Relaxed surfaces of LiCaZn2Ge2 (P-3m1)

Miller indices refer to the conventional cell with roughly a = 4.3 Å, c = 7.0 Å. A slab's termination, or an adsorbate's site, needn't be the most stable one. Unless it was free, the lattice is the bulk crystal's, which may come from another functional.

A (0001) slab (4 Ca, 8 Ge, 4 Li and 8 Zn atoms), relaxed in r2SCAN:
24
Lattice="4.2471 0 0 0 7.3562 0 0 0 29.1084" pbc="T T F"
Li 0 7.309 7.652
Zn 0 2.495 8.778
Ge 2.124 1.219 8.938
Zn 2.124 6.112 8.99
Ge 0 4.923 9.078
Ca 0 0.03 11.032
Ca 2.124 3.648 10.971
Ge 0 2.458 12.934
Ge 2.124 6.128 12.941
Zn 0 4.907 13.343
Zn 2.124 1.225 13.405
Li 2.124 3.699 14.535
Li 0 7.335 14.573
Zn 0 2.453 15.703
Zn 2.124 6.127 15.766
Ge 2.124 1.22 16.174
Ge 0 4.907 16.167
Ca 0 0.03 18.138
Ca 2.124 3.648 18.076
Ge 2.124 6.112 20.03
Zn 0 4.922 20.118
Ge 0 2.46 20.17
Zn 2.124 1.183 20.331
Li 2.124 3.726 21.457

A (01-11) slab (10 Ca, 20 Ge, 10 Li and 20 Zn atoms), relaxed in r2SCAN:
60
Lattice="8.2255 0 0 2.1929 8.2063 0 0 0 31.322" pbc="T T F"
Li 2.241 8.193 7.658
Zn 1.967 1.749 8.366
Zn 3.015 5.703 8.362
Ge 3.698 3.409 8.798
Ge 4.654 7.541 8.806
Ge 7.906 2.232 9.147
Ca 6.311 4.911 9.137
Ge 9.019 6.43 9.146
Ca 5.166 0.808 9.183
Zn 1.243 4.063 10.04
Zn 8.205 0.004 10.337
Li 2.127 1.624 10.959
Li 3.233 5.733 10.952
Zn 4.288 3.249 11.233
Zn 5.336 7.363 11.242
Ge 4.612 0.961 12.2
Ge 5.717 5.068 12.189
Ca 7.372 2.448 12.318
Ca 8.454 6.51 12.319
Ge 1.85 3.902 12.577
Ge 2.941 8.005 12.679
Zn 2.196 1.628 13.572
Zn 3.294 5.696 13.564
Li 4.365 3.226 14.019
Li 5.454 7.337 14.021
Zn 5.414 0.749 14.538
Zn 6.495 4.86 14.548
Ge 6.878 2.553 15.406
Ge 7.978 6.665 15.411
Ca 1.366 4.034 15.637
Ca 2.469 8.129 15.685
Ge 2.99 1.405 15.916
Ge 4.083 5.498 15.911
Zn 4.454 3.208 16.784
Zn 5.566 7.303 16.774
Li 5.503 0.731 17.303
Li 6.607 4.826 17.301
Zn 7.672 2.329 17.75
Zn 8.767 6.467 17.758
Ge 9.12 4.158 18.643
Ge 8.018 0.055 18.745
Ca 2.496 1.509 19.004
Ca 3.607 5.654 19.003
Ge 5.256 2.996 19.122
Ge 6.344 7.096 19.133
Zn 5.581 0.708 20.089
Zn 6.725 4.801 20.08
Li 7.741 2.333 20.363
Li 8.828 6.43 20.37
Zn 1.664 3.953 20.985
Zn 2.592 8.101 21.282
Ca 4.702 3.149 22.139
Ge 1.963 1.725 22.175
Ge 3.042 5.733 22.176
Ca 5.75 7.252 22.185
Ge 6.17 0.548 22.524
Ge 7.407 4.622 22.516
Zn 7.901 2.208 22.956
Zn 9.046 6.46 22.96
Li 1.595 3.97 23.664

A (01-12) slab (5 Ca, 10 Ge, 5 Li and 10 Zn atoms), relaxed in r2SCAN:
30
Lattice="4.2471 0 0 0 10.185 0 0 0 26.2181" pbc="T T F"
Ca 0 2.172 7.614
Ge 2.124 4.208 7.803
Li 2.124 7.165 8.032
Zn 0 9.176 8.292
Zn 0 5.227 8.4
Ge 2.124 0.198 8.454
Zn 2.124 2.394 9.832
Ge 0 7.25 9.842
Zn 2.124 8.556 10.468
Li 0 0.3 10.583
Ca 2.124 5.239 10.777
Ge 0 2.866 11.123
Ge 2.124 9.888 12.545
Zn 0 0.918 13.094
Li 2.124 2.657 13.109
Zn 0 4.395 13.124
Ca 0 7.749 13.109
Ge 2.124 5.61 13.673
Ge 0 2.447 15.095
Ca 2.124 0.074 15.441
Li 0 5.013 15.636
Zn 2.124 6.942 15.75
Zn 2.124 2.919 16.386
Ge 0 8.248 16.376
Zn 0 0.086 17.818
Ge 2.124 5.116 17.764
Zn 0 6.322 17.926
Li 2.124 8.333 18.186
Ge 2.124 1.106 18.415
Ca 0 3.141 18.604

A (11-22) slab (6 Ca, 12 Ge, 6 Li and 12 Zn atoms), relaxed in r2SCAN:
36
Lattice="7.3562 0 0 0 8.2255 0 0 0 25.8066" pbc="T T F"
Ge 2.335 4.996 7.853
Zn 4.759 5.296 8.243
Li 7.346 6.036 8.17
Ca 3.734 2.09 8.475
Zn 2.807 7.188 8.942
Ge 5.196 7.666 8.859
Ge 6.119 3.532 9.306
Zn 1.171 3.747 9.587
Ca 0.023 0.846 10.268
Li 3.613 4.778 10.399
Zn 6.102 6.02 10.652
Ge 1.296 6.236 10.711
Ge 2.459 2.359 11.194
Zn 4.936 2.788 11.424
Ca 3.779 7.951 11.895
Li 7.335 3.874 11.995
Zn 2.437 4.876 12.57
Ge 4.915 5.298 12.787
Ge 6.119 1.285 13.019
Zn 1.241 1.707 13.236
Li 3.699 2.709 13.812
Ca 7.255 6.857 13.912
Zn 6.099 3.795 14.382
Ge 1.219 4.223 14.613
Ge 2.382 0.347 15.096
Zn 4.932 0.563 15.155
Li 0.065 1.805 15.407
Ca 3.656 5.737 15.539
Zn 2.507 2.836 16.22
Ge 4.915 3.051 16.501
Ge 5.838 7.142 16.947
Zn 0.871 7.62 16.865
Ca 7.3 4.492 17.332
Li 3.688 0.547 17.636
Zn 6.275 1.287 17.564
Ge 1.343 1.587 17.954

A (11-22) slab (9 Ca, 18 Ge, 9 Li and 18 Zn atoms), relaxed in r2SCAN:
54
Lattice="7.3562 0 0 0 8.2255 0 0 0 31.2624" pbc="T T F"
Ge 2.331 5.062 7.896
Li 7.337 6.063 8.189
Zn 4.76 5.324 8.259
Ca 3.731 2.11 8.475
Ge 5.203 7.683 8.864
Zn 2.797 7.255 9
Ge 6.12 3.557 9.308
Zn 1.173 3.765 9.596
Ca 0.037 0.856 10.269
Li 3.598 4.78 10.428
Zn 6.098 6.05 10.676
Ge 1.301 6.229 10.738
Ge 2.461 2.369 11.184
Zn 4.932 2.803 11.423
Li 7.346 3.854 12.024
Ca 3.75 7.953 11.969
Zn 2.446 4.926 12.643
Ge 4.937 5.261 12.796
Ge 6.151 1.311 12.993
Zn 1.238 1.747 13.264
Li 3.683 2.744 13.825
Ca 7.342 6.849 13.837
Zn 6.118 3.774 14.421
Ge 1.222 4.161 14.643
Ge 2.459 0.192 14.772
Zn 4.899 0.634 15.042
Li 0 1.647 15.631
Ca 3.678 5.759 15.631
Zn 2.457 2.659 16.22
Ge 4.898 3.102 16.491
Ge 6.134 7.358 16.619
Zn 1.238 7.745 16.841
Li 3.673 0.549 17.438
Ca 0.014 4.67 17.426
Zn 6.118 1.546 17.998
Ge 1.206 1.982 18.269
Ge 2.419 6.258 18.467
Zn 4.911 6.593 18.62
Li 0.01 7.665 19.239
Ca 3.606 3.566 19.293
Zn 2.425 0.491 19.84
Ge 4.896 0.924 20.078
Ge 6.056 5.29 20.524
Zn 1.258 5.469 20.587
Li 3.758 6.739 20.834
Ca 7.319 2.438 20.994
Zn 6.183 7.754 21.666
Ge 1.236 7.962 21.954
Zn 4.559 4.264 22.263
Ge 2.153 3.836 22.398
Ca 3.625 1.184 22.788
Zn 2.596 6.195 23.004
Li 0.019 5.456 23.073
Ge 5.025 6.457 23.367

A (01-11) slab (5 Ca, 10 Ge, 5 Li and 10 Zn atoms), relaxed in r2SCAN with the first 14 atoms held:
30
Lattice="4.2471 0 0 -2.1236 7.9466 0 0 0 30.7866" pbc="T T F"
Ge 2.124 4.291 12.185
Ca 0 6.527 12.401
Ge 0 0.816 12.616
Zn 2.124 1.781 13.495
Li 0 3.405 14.031
Zn 2.124 5.028 14.566
Ge 0 5.994 15.445
Ca 0 0.283 15.661
Ge 2.124 2.518 15.877
Zn 0 3.484 16.756
Li 2.124 5.107 17.291
Zn 0 6.731 17.827
Ge 2.124 7.696 18.706
Ca 2.124 1.985 18.921
Li 0 0.185 7.624
Zn 2.124 1.627 8.361
Ge 0 2.761 8.749
Ge 0 7.164 9.077
Ca 2.124 4.884 9.195
Zn 0 0.08 10.248
Li 2.124 1.684 10.933
Zn 0 3.302 11.251
Ge 0 4.263 19.124
Zn 2.124 5.144 20.106
Li 0 6.858 20.413
Zn 0 0.575 21.12
Ge 2.124 1.517 22.099
Ca 0 3.725 22.211
Ge 2.124 5.997 22.463
Zn 0 7.18 22.975

A (11-20) slab (5 Ca, 10 Ge, 5 Li and 10 Zn atoms), relaxed in r2SCAN:
30
Lattice="7.0442 0 0 0 7.3562 0 0 0 23.5142" pbc="T T F"
Ge 5.497 1.417 7.326
Ge 1.547 5.939 7.326
Li 0 3.678 7.461
Ca 3.522 3.678 7.624
Zn 0.886 0.961 7.687
Zn 6.158 6.395 7.687
Ca 3.522 0 9.21
Ge 1.514 2.432 9.643
Zn 5.835 2.408 9.649
Zn 1.21 4.948 9.649
Ge 5.531 4.924 9.643
Li 0 0 10.204
Zn 2.066 1.156 11.757
Ge 5.065 1.276 11.757
Li 0 3.678 11.757
Ca 3.522 3.678 11.757
Ge 1.98 6.08 11.757
Zn 4.978 6.2 11.757
Li 0 0 13.31
Ge 1.514 2.432 13.872
Zn 5.835 2.408 13.865
Zn 1.21 4.948 13.865
Ge 5.531 4.924 13.872
Ca 3.522 0 14.304
Zn 0.886 0.961 15.828
Zn 6.158 6.395 15.828
Ca 3.522 3.678 15.891
Li 0 3.678 16.053
Ge 5.497 1.417 16.189
Ge 1.547 5.939 16.189

A (11-20) slab (8 Ca, 16 Ge, 8 Li and 16 Zn atoms), relaxed in r2SCAN:
48
Lattice="7.0442 0 0 0 7.3562 0 0 0 29.8849" pbc="T T F"
Ge 5.505 1.39 7.353
Ge 1.54 5.966 7.353
Li 0 3.678 7.5
Zn 0.936 0.998 7.593
Ca 3.522 3.678 7.57
Zn 6.108 6.358 7.593
Ca 3.522 0 9.426
Ge 1.611 2.448 9.557
Zn 5.815 2.414 9.631
Zn 1.229 4.942 9.631
Ge 5.433 4.908 9.557
Li 0 0 9.847
Zn 1.278 1.233 11.728
Zn 5.766 6.123 11.728
Ge 5.388 1.237 11.77
Li 0 3.678 11.755
Ca 3.522 3.678 11.759
Ge 1.656 6.119 11.77
Li 0 0 13.831
Ca 3.522 0 13.878
Ge 1.623 2.454 13.859
Zn 5.848 2.452 13.899
Zn 1.196 4.904 13.899
Ge 5.422 4.902 13.859
Zn 1.196 1.226 15.986
Ge 5.422 1.224 16.026
Ca 3.522 3.678 16.007
Ge 1.623 6.132 16.026
Zn 5.848 6.13 15.986
Li 0 3.678 16.053
Li 0 0 18.13
Ca 3.522 0 18.126
Ge 1.656 2.441 18.115
Ge 5.388 4.915 18.115
Zn 5.766 2.445 18.157
Zn 1.278 4.911 18.157
Li 0 3.678 20.038
Ge 5.433 1.23 20.328
Zn 1.229 1.264 20.254
Ge 1.611 6.127 20.328
Zn 5.815 6.092 20.254
Ca 3.522 3.678 20.459
Ca 3.522 0 22.315
Zn 6.108 2.68 22.292
Zn 0.936 4.676 22.292
Li 0 0 22.385
Ge 1.54 2.288 22.532
Ge 5.505 5.068 22.532

A (10-12) slab (5 Ca, 10 Ge, 5 Li and 10 Zn atoms), relaxed in r2SCAN:
30
Lattice="4.2471 0 0 0 10.185 0 0 0 26.8665" pbc="T T F"
Ge 0 5.767 8.045
Li 2.124 7.69 8.023
Ca 0 2.763 8.235
Zn 2.124 0.568 8.41
Ge 0 9.689 8.691
Zn 2.124 4.996 9.106
Zn 0 7.535 9.979
Ge 2.124 2.624 10.227
Li 0 4.871 10.817
Ge 2.124 6.847 11.148
Ca 2.124 9.838 11.172
Zn 0 2.222 11.558
Zn 2.124 4.908 12.619
Ge 0 0.322 13.266
Li 2.124 2.215 13.433
Ca 0 7.308 13.433
Ge 0 4.109 13.6
Zn 2.124 9.708 14.248
Zn 0 2.208 15.308
Ca 2.124 4.778 15.695
Ge 2.124 7.769 15.718
Li 0 9.745 16.05
Ge 2.124 1.807 16.64
Zn 0 7.081 16.887
Zn 2.124 9.62 17.76
Ge 0 4.926 18.175
Zn 2.124 3.862 18.457
Ca 0 1.668 18.632
Li 2.124 6.925 18.844
Ge 0 8.849 18.822

A (12-33) slab (9 Ca, 18 Ge, 9 Li and 18 Zn atoms), relaxed in r2SCAN with the first 23 atoms held:
54
Lattice="8.2255 0 0 1.0965 11.1832 0 0 0 26.2026" pbc="T T F"
Zn 4.31 9.255 11.099
Li 2.193 0.591 11.307
Ge 0.788 5.568 11.345
Ge 4.694 6.798 11.269
Zn 1.173 3.111 11.515
Ca 7.402 8.145 11.905
Zn 4.31 1.997 12.295
Li 3.289 4.516 12.503
Ge 1.885 9.493 12.541
Ge 5.79 10.723 12.465
Zn 2.269 7.036 12.711
Ca 7.402 0.887 13.101
Zn 5.406 5.922 13.491
Ge 1.885 2.235 13.737
Ge 5.79 3.465 13.661
Li 4.386 8.441 13.699
Zn 3.366 10.961 13.908
Ca 8.499 4.812 14.298
Zn 6.503 9.847 14.688
Li 4.386 1.183 14.896
Ge 2.981 6.16 14.934
Ge 6.887 7.39 14.858
Zn 3.366 3.702 15.104
Zn 2.151 8.684 7.748
Ge 2.055 6.276 7.766
Li 1.231 11.173 7.841
Ca 5.139 7.655 8.43
Ge 8.033 8.954 8.626
Ge 3.732 10.23 8.734
Li 1.147 3.974 8.862
Zn 2.068 1.423 8.968
Zn 8.247 6.57 9.236
Ca 5.21 0.371 9.578
Ge 7.962 1.713 9.887
Zn 3.18 5.4 9.875
Ge 3.662 2.967 9.97
Li 2.197 7.901 10.255
Zn 1.057 10.388 10.371
Ca 6.306 4.2 10.767
Ca 1.397 8.79 15.428
Li 5.537 5.049 15.942
Zn 6.464 2.525 16.035
Ge 4.102 9.998 16.237
Ge 6.863 0.028 16.256
Zn 4.564 7.549 16.292
Ca 1.316 1.417 16.662
Zn 7.878 6.45 16.868
Zn 4.638 0.404 17.267
Li 6.61 8.995 17.342
Ge 3.892 2.717 17.399
Ge 7.864 4.11 17.574
Ca 2.576 5.298 17.779
Zn 5.562 4.072 18.424
Ge 5.87 6.509 18.362

A (11-21) slab (12 Ca, 24 Ge, 12 Li and 24 Zn atoms), relaxed in r2SCAN:
72
Lattice="8.2255 0 0 1.6467 13.1596 0 0 0 27.2191" pbc="T T F"
Ca 2.952 1.283 7.727
Ge 5.675 0.308 7.852
Zn 8.824 11.607 8.358
Li 5.954 2.989 8.498
Ge 4.066 7.527 8.533
Li 2.569 9.75 8.53
Zn 3.997 4.964 8.568
Ge 6.265 5.774 8.818
Zn 6.466 8.235 8.83
Zn 7.843 1.045 8.884
Ge 2.945 12.346 8.855
Ca 5.781 11.254 9.45
Ca 0.731 4.558 9.673
Ge 8.303 9.572 9.755
Ge 3.381 3.106 9.962
Zn 5.075 1.134 10.209
Zn 1.825 7.879 10.34
Li 3.824 6.1 10.843
Li 8.81 12.571 10.791
Zn 5.784 4.313 10.904
Ge 4.169 8.867 10.943
Ge 7.38 2.378 10.973
Zn 3.014 11.096 11.002
Ca 1.853 1.006 11.51
Ca 6.855 7.454 11.681
Ge 1.331 6.136 12.066
Zn 7.698 10.639 12.077
Ge 6.206 12.7 12.088
Zn 2.821 4.12 12.195
Li 4.947 2.446 12.716
Li 1.661 9.153 12.676
Zn 7.123 0.861 12.967
Zn 3.724 7.398 12.997
Ge 5.183 5.339 13.116
Ge 1.91 11.912 13.065
Ca 7.925 4.009 13.564
Ca 4.691 10.522 13.655
Ge 7.432 9.191 14.103
Ge 2.48 2.619 14.154
Zn 8.891 7.133 14.222
Zn 3.845 0.51 14.252
Li 2.729 5.378 14.543
Li 7.668 12.085 14.504
Zn 1.569 10.411 15.024
Ge 6.409 1.831 15.131
Zn 4.917 3.892 15.142
Ge 3.058 8.395 15.153
Ca 5.761 7.077 15.538
Ca 0.89 0.365 15.709
Zn 1.375 3.435 16.217
Ge 5.235 12.153 16.246
Ge 8.446 5.664 16.276
Zn 6.831 10.218 16.315
Li 3.805 1.96 16.428
Li 8.792 8.431 16.376
Zn 2.565 6.652 16.879
Zn 5.893 0.237 17.01
Ge 9.234 11.425 17.257
Ge 4.312 4.959 17.464
Ca 3.659 9.973 17.546
Ca 6.834 3.277 17.769
Zn 3.126 0.326 18.335
Ge 1.445 2.185 18.364
Zn 6.15 6.296 18.389
Ge 6.35 8.757 18.401
Li 1.82 4.781 18.689
Ge 8.55 7.004 18.686
Zn 8.618 9.567 18.652
Li 6.661 11.542 18.722
Zn 3.792 2.924 18.861
Ge 5.293 1.063 19.367
Ca 8.017 0.088 19.492

A (11-21) slab (6 Ca, 12 Ge, 6 Li and 12 Zn atoms), relaxed in r2SCAN with the first 14 atoms held:
36
Lattice="7.3562 0 0 3.6781 7.3573 0 0 0 26.6759" pbc="T T F"
Ge 4.904 0.344 11.033
Ca 7.356 2.146 11.576
Ge 2.452 3.948 12.12
Zn 4.904 4.378 12.249
Li 7.356 5.519 12.593
Zn 9.808 6.659 12.937
Ge 4.904 7.089 13.066
Ca 3.678 1.533 13.61
Ge 6.13 3.335 14.153
Zn 8.582 3.765 14.282
Li 3.678 4.906 14.626
Zn 6.13 6.046 14.97
Ge 8.582 6.476 15.1
Ca 7.356 0.92 15.643
Ca 7.54 3.285 7.779
Ge 9.71 5.241 7.919
Zn 4.712 5.745 8.365
Li 7.359 6.712 8.53
Ge 1.37 0.839 8.824
Zn 6.309 0.179 8.915
Ca 3.631 2.816 9.581
Ge 6.136 4.51 10.032
Zn 8.625 5.057 10.218
Li 3.719 6.087 10.758
Zn 6.119 7.303 10.905
Zn 4.96 2.973 16.299
Ge 2.434 2.788 16.379
Li 7.394 4.241 16.405
Zn 9.865 5.317 16.958
Ge 4.848 6.19 17.501
Ca 3.854 0.277 17.599
Zn 0.95 1.144 18.417
Ge 6.081 2.275 18.487
Zn 6.319 4.696 18.64
Ge 8.591 3.612 18.793
Li 3.847 3.763 18.768

A (22-41) slab (10 Ca, 20 Ge, 10 Li and 20 Zn atoms), relaxed in r2SCAN with the first 24 atoms held:
60
Lattice="7.3562 0 0 3.6781 14.2475 0 0 0 25.2387" pbc="T T F"
Ge 6.13 11.993 10.66
Zn 8.582 12.437 10.727
Li 3.678 13.615 10.904
Zn 2.452 0.545 11.082
Ge 4.904 0.989 11.149
Ca 7.356 2.85 11.429
Ge 2.452 4.711 11.71
Zn 4.904 5.155 11.777
Li 7.356 6.332 11.954
Zn 2.452 7.51 12.132
Ge 4.904 7.954 12.199
Ca 7.356 9.815 12.479
Ge 9.808 11.676 12.76
Zn 4.904 12.12 12.826
Li 7.356 13.298 13.004
Zn 6.13 0.228 13.182
Ge 1.226 0.672 13.248
Ca 3.678 2.533 13.529
Ge 6.13 4.394 13.81
Zn 8.582 4.838 13.876
Li 3.678 6.016 14.054
Zn 6.13 7.194 14.232
Ge 8.582 7.638 14.298
Ca 3.678 9.499 14.579
Ge 2.392 5.773 7.463
Li 7.369 6.921 7.694
Zn 4.78 5.999 7.804
Ge 5.056 8.503 7.769
Zn 2.651 8.235 7.986
Ca 7.356 10.474 8.361
Ge 9.648 12.492 8.431
Zn 4.709 12.982 8.705
Li 7.356 13.966 8.779
Ge 1.387 1.216 8.886
Zn 6.338 0.693 9.029
Ca 3.616 3.264 9.315
Ge 6.171 5.054 9.573
Zn 8.611 5.443 9.659
Li 3.651 6.693 10.034
Zn 6.07 7.919 9.999
Ge 8.565 8.222 10.026
Ca 3.678 10.211 10.268
Ge 6.13 11.352 14.886
Zn 8.601 11.771 14.927
Li 3.639 12.989 14.889
Zn 6.076 14.082 15.282
Ge 4.888 0.349 15.393
Ca 7.399 2.127 15.607
Zn 4.737 4.705 15.962
Ge 2.29 4.205 16.091
Li 7.347 5.679 16.162
Zn 2.65 6.702 16.225
Ge 5.057 7.146 16.528
Ca 7.339 9.186 16.551
Zn 4.66 11.794 16.927
Ge 9.647 11.094 17.114
Li 7.34 12.661 17.228
Zn 10.01 13.589 17.234
Ca 3.49 1.917 17.47
Ge 5.011 14.2 17.594

A (21-33) slab (9 Ca, 18 Ge, 9 Li and 18 Zn atoms), relaxed in r2SCAN with the first 21 atoms held:
54
Lattice="8.2255 0 0 -1.0965 11.1832 0 0 0 26.6599" pbc="T T F"
Zn 4.86 6.122 11.345
Li 3.84 1.183 11.536
Zn 1.723 7.427 11.726
Ge 5.244 3.74 11.972
Ca 6.856 8.737 12.134
Ge 1.339 2.551 12.295
Zn 3.763 10.047 12.541
Li 2.743 5.108 12.732
Zn 1.723 0.169 12.922
Ge 4.148 7.665 13.169
Ca 6.856 1.479 13.33
Ge 0.242 6.476 13.491
Zn 3.763 2.788 13.737
Li 1.647 9.033 13.928
Zn 0.626 4.094 14.119
Ge 4.148 0.407 14.365
Ca 5.759 5.404 14.526
Ge -0.854 10.4 14.688
Zn 2.667 6.713 14.934
Li 1.647 1.774 15.124
Zn -0.47 8.019 15.315
Ge 4.197 9.103 7.61
Zn 3.831 6.847 8.359
Ca 0.897 8.08 8.693
Ge 3.887 1.93 8.809
Li 4.835 4.448 9.083
Zn 6.083 9.475 9.131
Ge 6.169 6.999 9.249
Zn 3.073 10.711 9.306
Ca 1.002 0.866 9.837
Ge 2.306 5.769 9.866
Zn 5.935 2.161 10.187
Zn 2.791 3.443 10.498
Li 3.868 8.445 10.479
Ge 5.365 11.068 10.806
Ca -0.308 4.856 11.013
Ge 1.403 9.813 11.08
Ge 3.04 4.347 15.542
Ca 4.686 9.299 15.649
Ge 7.241 3.076 15.893
Zn 1.569 10.679 16.13
Li 0.551 5.688 16.163
Zn 7.949 0.806 16.535
Ca 4.515 2.098 16.793
Ge 2.052 8.351 16.813
Zn 1.516 3.446 17.272
Ge 6.387 7.188 17.391
Zn 6.648 4.74 17.581
Li -0.413 9.658 17.617
Ge 1.797 1.03 17.943
Ca 3.493 6.056 17.968
Zn 0.5 7.219 18.287
Li 7.876 2.456 18.728
Ge 0.452 4.936 19.06
